Relaxed crystal structures

Hg2PdF4 (Immm), relaxed in optB86b-vdW:
{"group": "Immm", "cell": {"a": 4.596, "b": 5.785, "c": 9.533}, "sites": [["Hg", "4i", 0, 0, 0.3654], ["Pd", "2a", 0, 0, 0], ["F", "8l", 0, 0.2262, 0.1554]]}

HgF (I4/mmm), relaxed in optB86b-vdW:
{"group": "I4/mmm", "cell": {"a": 3.704, "c": 10.973}, "sites": [["Hg", "4e", 0, 0, 0.1161], ["F", "4e", 0, 0, 0.3129]]}

HgF2 (Fm-3m), relaxed in optB86b-vdW:
{"group": "Fm-3m", "cell": {"a": 5.582}, "sites": [["Hg", "4a", 0, 0, 0], ["F", "8c", 0.25, 0.25, 0.25]]}

Hg3SiF6 (R-3), relaxed in optB86b-vdW:
{"group": "R-3", "cell": {"a": 7.01, "c": 11.641}, "sites": [["Hg", "3a", 0, 0, 0], ["Hg", "6c", 0, 0, 0.2235], ["Si", "3b", 0, 0, 0.5], ["F", "18f", 0.2049, 0.1906, 0.4133]]}

Hg3GeF6 (R-3), relaxed in optB86b-vdW:
{"group": "R-3", "cell": {"a": 7.106, "c": 11.747}, "sites": [["Hg", "3a", 0, 0, 0], ["Hg", "6c", 0, 0, 0.222], ["Ge", "3b", 0, 0, 0.5], ["F", "18f", 0.2155, 0.1966, 0.4075]]}

Hg3BeF4 (I-4), relaxed in optB86b-vdW:
{"group": "I-4", "cell": {"a": 5.307, "c": 11.255}, "sites": [["Hg", "2a", 0, 0, 0], ["Hg", "4e", 0, 0, 0.2316], ["Be", "2b", 0, 0, 0.5], ["F", "8g", 0.2206, 0.0734, 0.4145]]}

Hg3(BF4)F (I-4), relaxed in optB86b-vdW:
{"group": "I-4", "cell": {"a": 7.13, "c": 9.476}, "sites": [["Hg", "2a", 0, 0, 0], ["Hg", "4e", 0, 0, 0.2733], ["B", "2c", 0, 0.5, 0.25], ["F", "2b", 0, 0, 0.5], ["F", "8g", 0.1054, 0.6231, 0.3366]]}

Hg3(BF4)F (P1), relaxed in optB86b-vdW:
{"group": "P1", "cell": {"a": 4.767, "b": 5.989, "c": 7.706, "alpha": 88.94, "beta": 55.68, "gamma": 91.44}, "sites": [["Hg", "1a", 0, 0, 0.227], ["Hg", "1a", -0.3268, 0.2263, 0.5674], ["Hg", "1a", 0.4388, -0.4218, 0.7921], ["B", "1a", 0.5725, 0.5245, 0.2057], ["F", "1a", 0.2951, -0.0713, -0.1132], ["F", "1a", 0.29, 0.5055, 0.4163], ["F", "1a", 0.5957, 0.3327, 0.0964], ["F", "1a", 0.5534, 0.7174, 1.1043], ["F", "1a", -0.1253, 0.5497, 1.2037]]}

Hg3(BF4)F (C2), relaxed in optB86b-vdW:
{"group": "C2", "cell": {"a": 6.203, "b": 9.607, "c": 7.372, "beta": 118.76}, "sites": [["Hg", "2a", 0, 0, 0], ["Hg", "2a", 0, 0.2725, 0], ["Hg", "2a", 0, 0.7286, 0], ["F", "2a", 0, 0.5019, 0], ["B", "2b", 0, 0.2826, 0.5], ["F", "4c", 0.0083, 0.3698, 0.659], ["F", "4c", 0.212, 0.198, 0.5784]]}

Hg4(BF4)F (P1), relaxed in optB86b-vdW:
{"group": "P1", "cell": {"a": 6.266, "b": 8.085, "c": 4.82, "alpha": 114.86, "beta": 83.27, "gamma": 113.52}, "sites": [["Hg", "1a", 0.465, 0.797, 0], ["Hg", "1a", 0.367, 0.1126, 0.1398], ["Hg", "1a", 0.1199, 0.3325, 0.3989], ["Hg", "1a", 0.7716, 0.4369, -0.313], ["B", "1a", 0.9069, 0.8491, 0.4688], ["F", "1a", 0.4446, 0.488, -0.1099], ["F", "1a", 0.9105, 0.8353, 0.1628], ["F", "1a", 0.711, 0.6858, 0.4814], ["F", "1a", 0.1136, 0.8407, 0.5393], ["F", "1a", 0.8876, 0.0272, 0.6726]]}

Hg4(BF4)F (Cm), relaxed in optB86b-vdW:
{"group": "Cm", "cell": {"a": 7.687, "b": 11.263, "c": 4.832, "beta": 74.75}, "sites": [["Hg", "4b", 0.3416, 0.1172, -0.1885], ["Hg", "4b", 0.22, 0.3323, 0], ["F", "2a", 0.5727, 0, 0.19], ["B", "2a", 0.991, 0, 0.3947], ["F", "2a", 0.9849, 0, 0.1015], ["F", "2a", 0.811, 0, 0.5687], ["F", "4b", 1.0807, 0.1031, 0.4484]]}

Hg3TeF6 (P1), relaxed in rev-vdW-DF2:
{"group": "P1", "cell": {"a": 6.101, "b": 6.071, "c": 5.49, "alpha": 92.25, "beta": 94.64, "gamma": 94.97}, "sites": [["Hg", "1a", 0.1925, 0.1925, 0], ["Hg", "1a", 0.4622, 0.8729, 0.0214], ["Hg", "1a", 0.8004, 0.333, -0.0516], ["Te", "1a", 0.9708, 0.747, 0.5135], ["F", "1a", 0.4925, 0.5002, -0.0747], ["F", "1a", 0.8836, 0.7874, 0.1705], ["F", "1a", 0.2091, 0.6057, 0.3571], ["F", "1a", 0.7007, -0.0966, 0.549], ["F", "1a", 0.1338, 0.0414, 0.4742], ["F", "1a", 0.7742, 0.4693, 0.437]]}

Hg3SnF6 (R-3), relaxed in rev-vdW-DF2:
{"group": "R-3", "cell": {"a": 7.265, "c": 11.976}, "sites": [["Hg", "3a", 0, 0, 0], ["Hg", "6c", 0, 0, 0.2191], ["Sn", "3b", 0, 0, 0.5], ["F", "18f", 0.2301, 0.2039, 0.3984]]}

Hg3TeF6 (R-3), relaxed in rev-vdW-DF2:
{"group": "R-3", "cell": {"a": 7.393, "c": 12.106}, "sites": [["Hg", "3a", 0, 0, 0], ["Hg", "6c", 0, 0, 0.2167], ["Te", "3b", 0, 0, 0.5], ["F", "18f", 0.0329, 0.2353, 0.6085]]}

Hg3PoF6 (R-3), relaxed in optB86b-vdW:
{"group": "R-3", "cell": {"a": 7.408, "c": 12.159}, "sites": [["Hg", "3a", 0, 0, 0], ["Hg", "6c", 0, 0, 0.2157], ["Po", "3b", 0, 0, 0.5], ["F", "18f", 0.0341, 0.2417, 0.612]]}

Hg3ZrF6 (R-3), relaxed in rev-vdW-DF2:
{"group": "R-3", "cell": {"a": 7.266, "c": 12.051}, "sites": [["Hg", "3a", 0, 0, 0], ["Hg", "6c", 0, 0, 0.218], ["Zr", "3b", 0, 0, 0.5], ["F", "18f", 0.2338, 0.2069, 0.3981]]}

Hg3PoF6 (P1), relaxed in rev-vdW-DF2:
{"group": "P1", "cell": {"a": 4.494, "b": 6.489, "c": 7.666, "alpha": 66.06, "beta": 86.42, "gamma": 88.19}, "sites": [["Hg", "1a", 0, 0, 0], ["Hg", "1a", 0.1526, 0.296, 0.1268], ["Hg", "1a", 0.4152, 0.524, 0.2868], ["Po", "1a", 0.6907, 0.8028, 0.6344], ["F", "1a", 0.2578, 0.839, 0.5298], ["F", "1a", 0.4786, 0.9776, 0.7859], ["F", "1a", 0.5227, 0.4764, 0.7982], ["F", "1a", 0.7454, 0.1427, 0.42], ["F", "1a", 0.7587, 0.6888, 0.3915], ["F", "1a", 0.9357, 0.7091, 0.9133]]}

Hg3PoF6 (P1), relaxed in optB86b-vdW:
{"group": "P1", "cell": {"a": 4.472, "b": 6.423, "c": 7.686, "alpha": 66.01, "beta": 86.12, "gamma": 87.69}, "sites": [["Hg", "1a", 0, 0, 0], ["Hg", "1a", 0.1564, 0.2957, 0.1273], ["Hg", "1a", 0.4153, 0.5277, 0.285], ["Po", "1a", 0.6927, 0.801, 0.6332], ["F", "1a", 0.2594, 0.8366, 0.5268], ["F", "1a", 0.4723, 0.9792, 0.7811], ["F", "1a", 0.5243, 0.4719, 0.7969], ["F", "1a", 0.7463, 0.1437, 0.4192], ["F", "1a", 0.7642, 0.6863, 0.391], ["F", "1a", 0.9328, 0.7084, 0.9124]]}
